Relaxed crystal structures

BeAlB6 (Cmce), relaxed in r2SCAN:
{"group": "Cmce", "cell": {"a": 6.082, "b": 10.81, "c": 8.21}, "sites": [["Al", "8f", 0, 0.1833, 0.3743], ["Be", "8f", 0, 0.3239, 0.1378], ["B", "16g", 0.1621, 0.0253, 0.168], ["B", "16g", 0.2401, 0.0846, -0.0203], ["B", "8f", 0, 0.148, 0.0754], ["B", "8f", 0, 0.1136, -0.138]]}

LiBe2AlS4 (Pc), relaxed in r2SCAN:
{"group": "Pn", "cell": {"a": 5.92, "b": 6.258, "c": 7.253, "beta": 89.97}, "sites": [["Li", "2a", 0, 0.8389, 0.125], ["Al", "2a", 0.001, 0.3383, 0.3786], ["Be", "2a", 0.0011, 0.8216, 0.6266], ["Be", "2a", 0.0022, 0.334, 0.8754], ["S", "2a", 0.4029, 0.8487, 0.1362], ["S", "2a", 0.3833, 0.3475, 0.3585], ["S", "2a", 0.3601, 0.8061, 0.6164], ["S", "2a", 0.3608, 0.3278, 0.8941]]}

BeAlBS4 (I-4), relaxed in r2SCAN:
{"group": "I-4", "cell": {"a": 4.878, "c": 9.671}, "sites": [["B", "2a", 0, 0, 0], ["Al", "2b", 0, 0, 0.5], ["Be", "2c", 0, 0.5, 0.25], ["S", "8g", 0.2778, 0.2792, 0.3742]]}

Be4AlAsSe4 (I-4), relaxed in r2SCAN:
{"group": "I-4", "cell": {"a": 8.341, "c": 5.284}, "sites": [["Al", "2a", 0, 0, 0], ["Be", "8g", 0.4035, 0.1904, -0.0087], ["As", "2c", 0, 0.5, 0.25], ["Se", "8g", 0.2084, 0.1048, 0.2647]]}

Be4AlAsSe4 (R3m), relaxed in r2SCAN:
{"group": "R3m", "cell": {"a": 3.746, "c": 45.635}, "sites": [["Al", "3a", 0, 0, 0], ["Se", "3a", 0, 0, 0.0544], ["Be", "3a", 0, 0, 0.4038], ["Se", "3a", 0, 0, 0.4523], ["Be", "3a", 0, 0, 0.8017], ["Se", "3a", 0, 0, 0.8502], ["Be", "3a", 0, 0, 0.1997], ["Se", "3a", 0, 0, 0.2482], ["Be", "3a", 0, 0, 0.5975], ["As", "3a", 0, 0, 0.6469]]}
